Relaxed point defects in Sr5Ga6O14 (P21/c)

Each is one defect in a periodic cell, named by the atoms that it adds and removes. Nearby atoms may have rearranged, and its site needn't be the most stable one. Unless it was free, the lattice is the bulk crystal's, which may come from another functional.

One interstitial N atom (Ga24NO56Sr20, charge -3), loosely relaxed in r2SCAN:
101
Lattice="8.1556 -8.1909 -0.0253 -8.1556 -8.1909 0.0253 -7.7473 0 -10.861" pbc="T T T"
Sr -12.608 -10.266 -10.816
Sr -4.393 -10.235 -10.775
Sr -7.568 -8.13 -10.771
Sr 0.202 -8.091 -10.719
Sr -2.93 -6.128 -10.683
Sr -9.095 -3.348 -10.586
Sr -9.026 -11.545 -10.516
O -8.665 -5.91 -9.854
O -8.576 -14.009 -9.833
O -3.009 -11.949 -9.565
N -3.022 -8.467 -9.573
O -11.127 -11.613 -9.536
O -11.281 -8.275 -9.461
O -5.047 -14.247 -9.421
O -5.284 -6.176 -9.439
O -6.464 -11.656 -9.16
O -6.368 -3.51 -9.156
O -5.98 -0.671 -9.245
O -0.43 -9.844 -9.077
O -8.61 -9.657 -9.125
O -5.905 -8.89 -9.134
Ga -12.843 -7.706 -8.589
Ga -4.458 -7.724 -8.572
Ga -6.932 -1.966 -8.286
Ga -5.726 -13.041 -8.157
Ga -6.979 -10.092 -8.249
Ga -10.118 -9.026 -8.244
Ga -1.863 -8.949 -8.232
O -2.809 -5.881 -8.172
Ga -5.653 -4.911 -8.134
Ga -8.751 -6.045 -8.041
Ga -0.829 -5.914 -8.018
Ga -2.888 -11.855 -7.759
Ga -2.843 -3.879 -7.784
O -7.082 -13.883 -7.271
O -9.276 -7.652 -7.218
O -0.888 -7.675 -7.206
O -7.12 -5.597 -7.198
O -9.822 -4.879 -7.055
O -10.804 -10.194 -7.005
O -4.504 -12.367 -6.928
O -2.41 -10.243 -6.91
O -1.233 -4.36 -6.934
O -4.523 -4.192 -6.869
O -4.536 -15.933 -6.813
O -4.593 -7.843 -6.728
O 1.166 -10.099 -6.494
O -7.053 -10.058 -6.428
Sr 1.449 -7.579 -5.966
Sr -6.707 -7.486 -5.777
Sr -3.137 -6.151 -5.667
Sr -3.085 -14.494 -5.459
Sr 0.157 -12.289 -5.488
Sr -4.609 -10.173 -5.497
Sr -4.618 -2.087 -5.474
Sr -7.646 -12.492 -5.339
Sr -9.28 -9.247 -5.273
Sr -1.135 -8.94 -5.118
O -0.73 -6.455 -4.428
O -8.804 -6.412 -4.415
O -3.15 -0.504 -4.154
O -3.222 -8.733 -4.091
O -3.198 -12.38 -3.967
O 2.813 -6.212 -4.04
O -3.338 -4.022 -4.036
O -5.295 -6.288 -3.949
O 1.975 -11.646 -3.82
O 1.426 -8.838 -3.782
O -5.972 -11.529 -3.731
O -0.686 -10.791 -3.699
O -6.726 -8.839 -3.668
O -0.611 -2.774 -3.709
Ga -4.894 -4.627 -3.178
Ga -4.807 -12.819 -3.116
Ga 0.964 -10.406 -2.86
Ga -2.029 -11.644 -2.758
Ga -7.173 -10.432 -2.813
Ga 2.256 -7.493 -2.798
Ga -2.089 -3.451 -2.815
Ga -5.869 -7.521 -2.668
Ga -0.722 -14.562 -2.625
Ga -0.799 -6.4 -2.618
Ga 5.08 -8.686 -2.36
Ga -3.05 -8.758 -2.297
O -1.069 -12.907 -1.796
O 0.885 -6.702 -1.831
O -1.369 -4.823 -1.776
O -1.859 -15.667 -1.658
O -7.273 -6.812 -1.69
O 3.44 -8.209 -1.605
O -1.746 -7.645 -1.61
O -2.661 -2.176 -1.584
O -2.729 -10.436 -1.533
O -4.62 -8.145 -1.471
O -4.732 -4.666 -1.383
O 3.439 -4.674 -1.344
O 0.911 -10.438 -1.048
O 0.873 -2.371 -1.035
Sr 1.302 -13.027 -0.388
Sr 1.312 -4.857 -0.366
Sr -3.317 -6.15 -0.046

One interstitial N atom (Ga24NO56Sr20, charge -1), loosely relaxed in r2SCAN:
101
Lattice="8.1556 -8.1909 -0.0253 -8.1556 -8.1909 0.0253 -7.7473 0 -10.861" pbc="T T T"
Sr -12.551 -10.334 -10.816
Sr -15.709 -8.05 -10.798
Sr -10.941 -6.161 -10.774
Sr -4.442 -9.965 -10.662
Sr -9.066 -3.233 -10.577
Sr -8.934 -11.654 -10.493
O -8.637 -14.089 -9.779
O -8.596 -5.911 -9.827
O -3.052 -11.826 -9.593
O -11.08 -11.791 -9.476
O -5.03 -14.227 -9.351
O -3.112 -8.206 -9.375
O -11.186 -8.234 -9.336
O -4.997 -5.96 -9.336
O -6.037 -8.706 -9.157
O -5.861 -0.693 -9.172
O -6.363 -11.576 -9.11
O -0.454 -9.579 -9.139
O -6.531 -3.445 -9.095
O -8.632 -9.751 -9.045
Ga -12.78 -7.687 -8.495
Ga -4.687 -7.604 -8.519
Ga -6.972 -10.03 -8.218
Ga -1.859 -8.833 -8.18
Ga -6.991 -1.846 -8.238
Ga -5.631 -12.965 -8.105
Ga -9.986 -8.906 -8.107
Ga -5.642 -4.732 -8.093
Ga -8.642 -5.971 -8.01
Ga -0.54 -5.928 -7.998
Ga -2.828 -11.807 -7.785
Ga -2.828 -3.568 -7.696
O -7.036 -13.706 -7.158
O -9.109 -7.57 -7.153
O -7.002 -5.595 -7.176
O -1.034 -7.528 -7.143
O -9.716 -4.768 -7.076
O -2.44 -10.146 -6.988
O -1.569 -4.735 -7.016
O -4.389 -12.361 -6.887
O -4.435 -4.088 -6.879
O -10.622 -10.104 -6.842
O -4.515 -15.842 -6.723
O -4.469 -7.776 -6.744
O -6.984 -10.02 -6.407
O 1.113 -9.97 -6.447
Sr 1.51 -7.404 -5.756
Sr -6.592 -7.485 -5.735
Sr -3.156 -14.271 -5.395
Sr -7.911 -12.215 -5.35
Sr -4.547 -10.196 -5.421
Sr -3.069 -6.226 -5.444
Sr -7.879 -4.208 -5.331
Sr -4.613 -1.981 -5.339
Sr -1.025 -9.004 -5.095
Sr -9.272 -8.793 -4.965
O -0.623 -6.432 -4.398
O -8.953 -6.298 -4.335
O -5.299 -6.155 -4.157
O -3.132 -8.664 -4.11
O 4.873 -8.501 -4.117
O -3.136 -4.097 -4.08
O -3.338 -12.104 -3.957
O 2.804 -6.107 -3.914
O -6.146 -3.486 -3.76
O -6.108 -11.408 -3.736
O 1.56 -8.825 -3.677
O -0.622 -10.853 -3.618
O -0.642 -2.514 -3.65
O -6.843 -8.558 -3.535
Ga -4.722 -4.529 -3.17
Ga -4.914 -12.645 -3.074
Ga 1.062 -10.417 -2.811
Ga -7.161 -10.203 -2.751
Ga -1.998 -3.414 -2.8
Ga -2.08 -11.566 -2.714
Ga 2.319 -7.433 -2.68
Ga -5.752 -7.161 -2.594
Ga -0.748 -6.356 -2.591
Ga -0.783 -14.521 -2.535
Ga -3.116 -8.701 -2.297
Ga 5.057 -8.705 -2.315
O 3.763 -11.063 -1.876
O -1.15 -4.726 -1.764
O -1.533 -13.012 -1.7
O 0.872 -6.788 -1.716
O -7.281 -6.458 -1.687
O -4.7 -5.623 -1.682
O 6.471 -7.701 -1.641
O -1.866 -7.495 -1.625
N -3.01 -2.316 -1.611
O -4.779 -8.392 -1.539
O -2.595 -10.308 -1.447
O 3.57 -7.925 -1.431
O 3.359 -4.488 -1.298
O 0.897 -10.474 -0.995
O 0.826 -2.245 -0.973
Sr 1.733 -12.84 -0.418
Sr 1.234 -4.862 -0.316
Sr 4.852 -6.071 -0.069
Sr -0.113 -8.28 -0.025

One interstitial N atom (Ga24NO56Sr20, charge +1, atomic moments summing to 1.5 μB), loosely relaxed in r2SCAN:
101
Lattice="8.1556 -8.1909 -0.0253 -8.1556 -8.1909 0.0253 -7.7473 0 -10.861" pbc="T T T"
Sr -4.436 -10.187 -10.827
Sr -12.363 -10.254 -10.748
Sr -7.829 -16.119 -10.629
Sr -8.981 -11.61 -10.47
Sr -9.275 -3.491 -10.403
O -8.718 -5.953 -9.864
O -8.731 -14.035 -9.796
O -11.12 -11.856 -9.493
O -3.227 -11.853 -9.49
O -5.146 -14.29 -9.391
O -11.291 -8.314 -9.384
O -3.119 -8.285 -9.432
O -5.044 -6.037 -9.373
O -5.966 -0.721 -9.253
O -5.992 -8.835 -9.229
O -6.509 -3.478 -9.177
O -6.519 -11.652 -9.12
O -8.661 -9.69 -9.088
O -0.537 -9.728 -9.127
Ga -4.691 -7.698 -8.577
Ga -12.878 -7.736 -8.535
Ga -7.008 -10.056 -8.252
Ga -7.031 -1.91 -8.283
Ga -10.056 -8.912 -8.16
Ga -1.922 -8.924 -8.19
Ga -5.675 -12.998 -8.143
Ga -5.669 -4.782 -8.141
Ga -8.726 -5.986 -8.048
Ga -0.602 -5.968 -8.014
Ga -2.922 -11.827 -7.709
Ga -2.892 -3.619 -7.713
O -7.089 -13.776 -7.21
O -9.248 -7.553 -7.18
O -1.07 -7.587 -7.215
O -7.073 -5.586 -7.242
O -9.743 -4.754 -7.087
O -1.662 -4.808 -7.039
O -4.476 -12.431 -6.858
O -10.645 -10.152 -6.902
O -2.505 -10.168 -6.939
O -4.489 -4.149 -6.89
O -4.517 -15.928 -6.767
O -4.513 -7.757 -6.781
O 1.094 -10.021 -6.492
O -7.072 -9.983 -6.436
Sr -6.642 -7.437 -5.815
Sr 1.542 -7.402 -5.758
Sr -3.119 -14.34 -5.464
Sr -4.568 -10.176 -5.474
Sr 0.124 -4.106 -5.519
Sr -3.097 -6.241 -5.442
Sr -7.908 -4.125 -5.423
Sr -4.638 -1.996 -5.404
Sr -1.031 -8.981 -5.144
Sr -9.321 -8.887 -5.111
O -8.828 -6.409 -4.382
O -0.63 -6.394 -4.447
O -3.147 -8.676 -4.138
O -3.224 -0.475 -4.059
O -6.077 -11.691 -3.983
O -3.184 -4.048 -3.978
O -3.246 -12.199 -3.941
O 2.955 -6.253 -3.923
O -5.215 -6.234 -3.944
O -6.518 -8.769 -3.776
O -6.081 -3.442 -3.787
O -0.619 -10.818 -3.682
O 1.555 -8.852 -3.724
O -0.64 -2.54 -3.703
Ga -7.057 -10.392 -3.223
Ga -4.782 -4.586 -3.155
Ga -4.832 -12.778 -3.131
Ga 1.028 -10.425 -2.86
Ga -2.009 -11.58 -2.728
Ga 2.352 -7.517 -2.697
Ga -5.794 -7.449 -2.665
Ga -2.01 -3.378 -2.73
Ga -0.718 -14.537 -2.59
Ga -0.692 -6.298 -2.635
Ga -3.009 -8.681 -2.343
Ga 5.123 -8.689 -2.287
O 0.917 -6.792 -1.775
O -1.026 -4.648 -1.783
O -1.194 -12.932 -1.739
O -1.819 -7.434 -1.682
O -7.226 -6.758 -1.716
O -1.771 -15.709 -1.596
O -2.561 -10.3 -1.478
O -4.591 -8.152 -1.467
O -2.703 -2.182 -1.489
O 3.556 -8.084 -1.434
O -4.634 -4.646 -1.355
O 3.361 -4.484 -1.35
N 1.277 -2.216 -1.286
O 0.967 -10.486 -1.044
O 0.17 -2.109 -0.734
Sr 1.404 -12.974 -0.42
Sr 1.265 -4.955 -0.308
Sr -0.069 -8.276 -0.065
Sr 4.789 -6.089 -0.051
Sr -3.387 -6.249 -0.016

One interstitial N atom (Ga24NO56Sr20, charge +3), loosely relaxed in r2SCAN:
101
Lattice="8.1556 -8.1909 -0.0253 -8.1556 -8.1909 0.0253 -7.7473 0 -10.861" pbc="T T T"
Sr -4.441 -10.319 -10.848
Sr -9.089 -2.871 -10.79
Sr -7.506 -16.196 -10.689
Sr -9.168 -11.762 -10.57
O -8.761 -14.101 -9.798
O -2.611 -12.11 -9.479
O -3.176 -8.323 -9.543
O -8.592 -6.017 -9.496
O -5.235 -14.41 -9.404
O -11.282 -8.259 -9.412
O -5.007 -5.909 -9.425
O -11.121 -11.228 -9.264
O -6.056 -8.777 -9.319
O -5.836 -0.962 -9.156
O -6.205 -11.634 -9.148
O -8.616 -9.919 -9.15
O -0.499 -9.497 -9.079
N -8.811 -7.225 -9.015
O -7.087 -3.708 -8.873
Ga -4.727 -7.662 -8.706
Ga -10.326 -9.564 -8.586
Ga -12.859 -7.807 -8.483
Ga -6.937 -10.107 -8.328
Ga -1.996 -8.794 -8.218
Ga -7.103 -1.872 -8.163
Ga -5.659 -13.094 -8.123
Ga -0.617 -5.985 -8.006
Ga -5.613 -4.897 -8.026
Ga -8.39 -4.8 -7.985
O -9.049 -7.262 -7.811
Ga -2.875 -11.791 -7.712
Ga -2.931 -3.622 -7.524
O -7.132 -13.711 -7.194
O -2.742 -10.057 -7.076
O -1.139 -7.555 -7.124
O -7.009 -5.634 -7.079
O -1.692 -4.823 -7.035
O -4.387 -12.525 -6.912
O -4.47 -7.492 -6.938
O -4.589 -3.991 -6.866
O -1.453 -12.599 -6.765
O -10.609 -10.11 -6.824
O -4.627 -15.873 -6.718
O -7.018 -9.975 -6.512
O 1.055 -9.987 -6.397
Sr -6.479 -7.583 -5.82
Sr 1.369 -7.356 -5.677
Sr -2.985 -6.357 -5.376
Sr 0.133 -4.037 -5.437
Sr -4.695 -1.852 -5.416
Sr -3.231 -14.322 -5.349
Sr -4.663 -10.342 -5.337
Sr -1.113 -9.338 -5.285
Sr -9.268 -8.923 -5.168
Sr -7.652 -4.48 -4.999
O -8.902 -6.548 -4.394
O -0.587 -6.267 -4.373
O -3.166 -8.699 -4.172
O -3.204 -0.362 -4.148
O -5.371 -6.178 -3.984
O -3.179 -4.212 -4.01
O -3.386 -12.129 -3.948
O 2.897 -6.215 -3.842
O -6.236 -11.647 -3.711
O -6.612 -8.848 -3.702
O -5.94 -3.309 -3.731
O -0.726 -2.501 -3.655
O -0.598 -10.988 -3.642
O 1.4 -8.792 -3.629
Ga -4.772 -4.597 -3.126
Ga -4.92 -12.74 -3.034
Ga 1.021 -10.431 -2.85
Ga -7.226 -10.361 -2.795
Ga -2.051 -3.467 -2.798
Ga -2.087 -11.632 -2.748
Ga -5.869 -7.46 -2.718
Ga -0.804 -14.696 -2.592
Ga 2.28 -7.485 -2.643
Ga -0.682 -6.268 -2.572
Ga 5.079 -8.75 -2.392
Ga -3.012 -8.64 -2.376
O -1.444 -13.104 -1.793
O -7.266 -6.692 -1.778
O -1.824 -7.421 -1.652
O -1.125 -4.659 -1.67
O -2.9 -2.263 -1.654
O 6.447 -7.768 -1.595
O 0.907 -6.728 -1.644
O -2.542 -10.279 -1.516
O 3.533 -8.151 -1.48
O -4.605 -8.076 -1.527
O -4.714 -4.627 -1.319
O 3.468 -4.457 -1.256
O 0.937 -10.624 -1.043
O 0.922 -2.203 -0.992
Sr 1.332 -13.012 -0.387
Sr 1.301 -4.782 -0.362
Sr -0.071 -8.554 -0.264
Sr -4.805 -10.176 -0.16
Sr 4.829 -6.328 -0.225
Sr -3.389 -6.117 -0.029

One interstitial N atom (Ga24NO56Sr20, charge -2, atomic moments summing to 0.7 μB), loosely relaxed in r2SCAN:
101
Lattice="8.1556 -8.1909 -0.0253 -8.1556 -8.1909 0.0253 -7.7473 0 -10.861" pbc="T T T"
Sr -12.583 -10.28 -10.803
Sr -4.441 -10.27 -10.836
Sr 0.212 -8.179 -10.789
Sr -2.904 -6.074 -10.781
Sr -7.496 -8.065 -10.737
Sr -9.129 -3.38 -10.588
Sr -8.966 -11.51 -10.532
O -8.555 -14.07 -9.862
O -8.677 -5.87 -9.848
O -11.093 -11.752 -9.557
O -3.037 -11.839 -9.541
N -2.935 -8.422 -9.531
O -5.319 -6.206 -9.466
O -5.012 -14.228 -9.391
O -11.268 -8.296 -9.449
O -5.981 -0.648 -9.261
O -6.262 -3.468 -9.187
O -6.51 -11.674 -9.15
O -0.416 -9.899 -9.074
O -8.573 -9.608 -9.132
O -5.807 -8.935 -9.141
Ga -12.835 -7.705 -8.587
Ga -4.436 -7.685 -8.535
Ga -6.946 -10.08 -8.251
O -2.814 -6.325 -8.299
Ga -6.899 -1.959 -8.293
Ga -1.789 -8.997 -8.166
Ga -10.049 -8.942 -8.23
Ga -5.632 -4.904 -8.18
Ga -5.743 -13.04 -8.136
Ga -0.817 -6.043 -8.074
Ga -8.743 -5.981 -8.035
Ga -2.822 -3.719 -7.782
Ga -2.919 -11.829 -7.735
O -7.114 -13.871 -7.262
O -0.777 -7.752 -7.192
O -9.237 -7.592 -7.204
O -7.102 -5.532 -7.209
O -9.834 -4.843 -7.052
O -10.701 -10.164 -6.997
O -1.418 -4.593 -6.982
O -4.527 -12.352 -6.912
O -2.421 -10.228 -6.873
O -4.43 -4.252 -6.936
O -4.509 -15.946 -6.815
O -4.625 -7.874 -6.704
O 1.226 -10.128 -6.502
O -7.102 -10.052 -6.437
Sr 1.483 -7.572 -5.945
Sr -6.711 -7.442 -5.786
Sr -3.147 -6.174 -5.669
Sr -3.116 -14.454 -5.462
Sr 0.144 -12.254 -5.486
Sr -4.595 -2.109 -5.463
Sr -7.783 -12.435 -5.401
Sr -4.643 -10.17 -5.448
Sr -9.258 -9.088 -5.18
Sr -1.125 -8.913 -5.052
O -8.836 -6.435 -4.416
O -0.758 -6.433 -4.423
O -3.199 -0.512 -4.151
O -3.232 -8.71 -4.067
O -3.247 -12.33 -3.977
O 2.846 -6.244 -4.023
O -3.348 -4.024 -4.038
O -5.298 -6.28 -3.948
O -6.071 -11.587 -3.761
O 1.979 -11.636 -3.821
O 1.383 -8.832 -3.753
O -0.702 -10.804 -3.674
O -6.696 -8.853 -3.695
O -0.661 -2.718 -3.714
Ga -4.901 -4.625 -3.166
Ga -4.851 -12.816 -3.136
Ga -7.197 -10.432 -2.83
Ga 0.951 -10.419 -2.847
Ga 2.245 -7.5 -2.783
Ga -2.112 -3.439 -2.811
Ga -2.069 -11.642 -2.749
Ga -5.86 -7.532 -2.68
Ga -0.74 -14.557 -2.625
Ga -0.799 -6.388 -2.612
Ga 5.052 -8.693 -2.363
Ga -3.043 -8.743 -2.274
O -1.132 -12.924 -1.781
O 0.891 -6.667 -1.831
O -1.378 -4.808 -1.78
O -1.877 -15.68 -1.674
O -7.285 -6.827 -1.718
O 3.428 -8.204 -1.571
O -1.724 -7.641 -1.59
O -2.689 -2.171 -1.565
O -2.728 -10.423 -1.509
O -4.618 -8.122 -1.454
O -4.736 -4.638 -1.367
O 3.429 -4.613 -1.361
O 0.923 -10.463 -1.035
O 0.859 -2.326 -1.047
Sr 1.303 -4.803 -0.397
Sr 1.303 -13.104 -0.35
Sr -3.319 -6.169 -0.06

One interstitial N atom (Ga24NO56Sr20, atomic moments summing to 0.7 μB), loosely relaxed in r2SCAN:
101
Lattice="8.1556 -8.1909 -0.0253 -8.1556 -8.1909 0.0253 -7.7473 0 -10.861" pbc="T T T"
Sr -7.979 -8.231 -10.852
Sr -4.436 -10.258 -10.804
Sr -15.826 -8.127 -10.817
Sr -9.227 -11.414 -10.573
Sr -8.995 -3.298 -10.53
O -10.693 -8.534 -10.335
O -8.645 -13.994 -9.848
O -8.626 -5.946 -9.81
O -2.952 -11.841 -9.561
O -5.06 -14.254 -9.379
O -11.245 -11.645 -9.416
O -3.075 -8.277 -9.439
O -5.98 -8.73 -9.266
O -4.947 -5.96 -9.337
O -14.025 -8.885 -9.209
O -6.184 -11.565 -9.137
O -0.437 -9.618 -9.134
N -11.058 -8.307 -9.084
O -6.513 -3.456 -9.094
O -8.543 -9.82 -8.956
Ga -4.641 -7.653 -8.595
Ga -12.827 -7.683 -8.497
Ga -6.832 -10.052 -8.27
Ga -1.857 -8.879 -8.197
Ga -6.967 -1.846 -8.243
Ga -5.584 -12.983 -8.114
Ga -0.544 -5.936 -8.062
Ga -5.602 -4.736 -8.089
Ga -8.62 -5.998 -7.995
Ga -9.786 -9.01 -7.873
Ga -2.782 -11.834 -7.764
Ga -2.857 -3.559 -7.657
O -7.053 -13.668 -7.21
O -0.989 -7.549 -7.217
O -6.974 -5.582 -7.176
O -1.647 -4.815 -7.084
O -2.426 -10.165 -6.966
O -8.954 -7.597 -7.031
O -9.7 -4.822 -7.047
O -4.34 -12.433 -6.881
O -4.443 -7.72 -6.802
O -4.447 -4.087 -6.819
O -4.538 -15.897 -6.725
O -10.455 -10.218 -6.65
O -6.881 -10.025 -6.455
O 1.113 -9.959 -6.458
Sr -6.571 -7.53 -5.828
Sr 1.474 -7.36 -5.762
Sr -8.046 -12.136 -5.49
Sr -3.159 -14.309 -5.42
Sr -4.565 -10.284 -5.434
Sr -3.132 -6.156 -5.433
Sr -7.899 -4.122 -5.404
Sr -4.635 -1.964 -5.343
Sr -1.102 -8.92 -5.112
Sr -9.243 -8.766 -4.827
O -0.683 -6.324 -4.449
O -8.936 -6.272 -4.332
O -3.26 -8.634 -4.163
O 4.879 -8.582 -4.055
O -3.388 -12.195 -3.99
O -5.334 -6.201 -3.959
O 2.837 -6.216 -3.906
O -3.341 -4.018 -3.949
O -6.189 -11.557 -3.78
O 1.986 -11.557 -3.785
O -0.722 -10.819 -3.699
O 1.425 -8.802 -3.68
O -6.878 -8.757 -3.637
O -0.742 -2.601 -3.635
Ga -4.957 -12.745 -3.095
Ga -4.932 -4.565 -3.117
Ga -2.15 -11.567 -2.794
Ga -7.248 -10.398 -2.79
Ga 0.905 -10.387 -2.826
Ga 2.253 -7.479 -2.66
Ga -5.972 -7.422 -2.707
Ga -2.137 -3.391 -2.717
Ga -0.817 -14.439 -2.55
Ga -0.772 -6.286 -2.636
Ga -3.171 -8.636 -2.352
Ga 5.051 -8.662 -2.258
O -1.887 -7.465 -1.752
O -1.416 -12.891 -1.708
O 0.825 -6.742 -1.732
O -7.306 -6.586 -1.734
O -1.305 -4.727 -1.72
O -1.778 -15.731 -1.603
O -2.79 -10.314 -1.595
O -4.768 -8.106 -1.52
O -2.741 -2.142 -1.47
O 3.486 -8.058 -1.419
O -4.801 -4.525 -1.315
O 3.372 -4.538 -1.318
O 0.787 -10.46 -1.014
O 0.847 -2.274 -1.003
Sr 1.227 -12.932 -0.304
Sr 1.287 -4.937 -0.255
Sr -4.91 -10.308 -0.062
Sr 4.849 -6.109 -0.062
Sr -3.334 -6.013 -0.081

One interstitial N atom (Ga24NO56Sr20, charge +2, atomic moments summing to 0.8 μB), loosely relaxed in r2SCAN:
101
Lattice="8.1556 -8.1909 -0.0253 -8.1556 -8.1909 0.0253 -7.7473 0 -10.861" pbc="T T T"
Sr -4.394 -10.198 -10.809
Sr -2.79 -6.23 -10.816
Sr -11.053 -6.142 -10.823
Sr -7.564 -16.233 -10.749
Sr -12.33 -10.066 -10.647
Sr -8.95 -11.686 -10.464
Sr -9.102 -3.33 -10.482
O -8.602 -14.164 -9.834
O -8.677 -5.975 -9.836
O -11.145 -11.864 -9.592
O -3.051 -11.863 -9.563
O -3.107 -8.306 -9.413
O -5.109 -14.281 -9.319
O -6.015 -8.767 -9.31
O -11.235 -8.242 -9.298
O -4.946 -5.992 -9.302
O -0.441 -9.61 -9.179
O -6.429 -11.612 -9.094
O -8.661 -9.732 -9.122
O -5.858 -0.752 -9.119
O -6.691 -3.555 -8.982
Ga -4.689 -7.704 -8.578
Ga -12.82 -7.697 -8.42
Ga -6.986 -10 -8.298
Ga -1.859 -8.92 -8.205
Ga -7.022 -1.889 -8.199
Ga -5.673 -12.984 -8.079
Ga -9.989 -8.932 -8.122
Ga -0.548 -6.061 -8.048
Ga -8.692 -6.014 -8.019
Ga -5.673 -4.791 -8.045
Ga -2.832 -11.863 -7.769
Ga -2.925 -3.642 -7.799
O -7.115 -13.713 -7.173
O -1.018 -7.627 -7.17
O -7.038 -5.679 -7.19
O -1.765 -4.942 -7.216
O -9.201 -7.58 -7.142
O -9.71 -4.796 -7.057
O -2.424 -10.202 -6.99
O -4.39 -12.427 -6.889
O -10.558 -10.232 -6.907
O -4.486 -4.074 -6.875
O -4.51 -7.817 -6.789
O -4.527 -15.889 -6.651
O -7.084 -9.918 -6.489
O 1.067 -9.981 -6.413
Sr -6.634 -7.509 -5.805
Sr 1.485 -7.326 -5.678
Sr -0.156 -3.944 -5.721
Sr -4.532 -10.169 -5.623
Sr -3.124 -14.274 -5.432
Sr -3.092 -6.281 -5.448
Sr -7.878 -4.157 -5.414
Sr -4.643 -1.959 -5.403
Sr -1.03 -9.031 -5.112
Sr -9.371 -8.767 -5.018
O -6.224 -11.659 -4.378
O -0.649 -6.366 -4.442
O -8.932 -6.318 -4.332
O -3.192 -8.703 -4.152
O 4.862 -8.609 -4.038
O -5.245 -6.255 -3.977
O -3.189 -4.095 -4.003
O -3.401 -12.064 -3.908
O 2.94 -6.218 -3.806
O -6.062 -3.433 -3.805
O -0.758 -2.539 -3.75
O -6.785 -8.707 -3.673
O -0.641 -10.907 -3.638
O 1.518 -8.85 -3.649
Ga -5.058 -12.645 -3.396
Ga -7.154 -10.438 -3.391
Ga -4.793 -4.612 -3.18
Ga 1.026 -10.476 -2.852
Ga -2.106 -11.531 -2.707
Ga -5.886 -7.403 -2.676
Ga -2.06 -3.418 -2.728
Ga 2.341 -7.54 -2.626
Ga -0.701 -6.266 -2.632
Ga -0.805 -14.491 -2.542
Ga -3.09 -8.629 -2.357
Ga 5.137 -8.692 -2.258
O -1.042 -4.638 -1.75
O -1.596 -13.004 -1.687
O -1.878 -7.391 -1.709
O 0.9 -6.784 -1.734
O -7.254 -6.563 -1.747
N 1.586 -2.92 -1.724
O -5.488 -11.987 -1.577
O 6.486 -7.632 -1.58
O -2.579 -10.227 -1.451
O -4.692 -8.135 -1.478
O -2.69 -2.186 -1.482
O 3.595 -8.024 -1.375
O -4.59 -4.636 -1.383
O 0.948 -10.57 -1.035
O 1.178 -2.431 -0.604
Sr 1.527 -12.976 -0.326
Sr -0.183 -8.41 -0.183
Sr 1.153 -5.157 -0.037

One interstitial C atom (CGa24O56Sr20, charge +2), loosely relaxed in r2SCAN:
101
Lattice="8.1556 -8.1909 -0.0253 -8.1556 -8.1909 0.0253 -7.7473 0 -10.861" pbc="T T T"
Sr -7.555 -16.249 -10.758
Sr -4.384 -10.213 -10.827
Sr -2.779 -6.237 -10.812
Sr -11.065 -6.133 -10.8
Sr -6.578 -5.244 -10.844
Sr -12.311 -10.062 -10.601
Sr -9.086 -3.333 -10.504
Sr -8.937 -11.709 -10.447
O -8.589 -14.18 -9.83
O -8.688 -5.966 -9.834
O -11.137 -11.876 -9.588
O -3.034 -11.868 -9.569
O -6.009 -8.745 -9.353
O -3.085 -8.332 -9.42
O -5.092 -14.276 -9.315
O -11.224 -8.238 -9.285
O -4.903 -5.996 -9.275
O -0.42 -9.633 -9.179
O -6.422 -11.611 -9.105
O -8.66 -9.735 -9.137
O -5.847 -0.742 -9.11
O -6.628 -3.557 -8.989
Ga -4.663 -7.722 -8.588
Ga -12.811 -7.689 -8.405
Ga -6.97 -9.98 -8.337
Ga -1.838 -8.941 -8.207
Ga -7 -1.901 -8.198
Ga -5.665 -12.978 -8.082
Ga -9.972 -8.936 -8.116
Ga -0.532 -6.074 -8.042
Ga -8.695 -6.015 -8.015
Ga -5.645 -4.797 -8.024
Ga -2.824 -11.867 -7.775
Ga -2.909 -3.653 -7.793
O -7.097 -13.722 -7.178
O -0.998 -7.644 -7.176
O -7.04 -5.663 -7.195
O -1.743 -4.947 -7.218
O -9.169 -7.589 -7.146
O -9.722 -4.814 -7.051
O -2.406 -10.215 -6.986
O -4.385 -12.419 -6.892
O -10.544 -10.238 -6.911
O -4.456 -4.096 -6.85
O -4.486 -7.832 -6.799
O -4.517 -15.885 -6.639
O -7.051 -9.902 -6.533
O 1.083 -9.992 -6.413
Sr -6.614 -7.511 -5.839
Sr -8.274 -12.075 -5.75
Sr 1.482 -7.334 -5.675
Sr -4.53 -10.17 -5.625
Sr -3.149 -14.252 -5.403
Sr -3.085 -6.273 -5.449
Sr -7.894 -4.158 -5.411
Sr -4.63 -1.973 -5.391
Sr -1.035 -9.029 -5.101
Sr -9.365 -8.722 -5
O -6.238 -11.621 -4.412
O -0.658 -6.401 -4.445
O -8.968 -6.277 -4.322
O -3.198 -8.709 -4.148
O 4.85 -8.592 -4.036
O -5.241 -6.266 -3.974
O -3.197 -4.104 -3.996
O -3.435 -12.05 -3.868
O 2.906 -6.203 -3.791
O -6.068 -3.45 -3.803
O -0.776 -2.534 -3.817
O -6.869 -8.674 -3.72
O -0.655 -10.91 -3.626
O 1.518 -8.863 -3.641
Ga -5.111 -12.622 -3.411
Ga -7.18 -10.423 -3.355
Ga -4.794 -4.624 -3.173
Ga 1.021 -10.492 -2.853
Ga -2.04 -3.407 -2.761
Ga -2.122 -11.522 -2.685
Ga -5.926 -7.421 -2.703
Ga 2.331 -7.544 -2.621
Ga -0.706 -6.258 -2.64
Ga -0.82 -14.477 -2.534
Ga -3.118 -8.616 -2.354
Ga 5.134 -8.687 -2.259
O -7.266 -6.558 -1.752
O -0.98 -4.604 -1.786
O -1.612 -12.997 -1.668
O -1.922 -7.351 -1.715
O 0.878 -6.81 -1.728
C 1.59 -2.859 -1.655
O 6.482 -7.629 -1.576
O 2.543 -3.786 -1.614
O -4.749 -8.183 -1.498
O -2.674 -2.186 -1.499
O -2.571 -10.201 -1.431
O 3.591 -8.025 -1.373
O -4.589 -4.626 -1.374
O 0.942 -10.588 -1.037
O 1.157 -2.414 -0.585
Sr 1.525 -12.99 -0.327
Sr -0.236 -8.453 -0.232
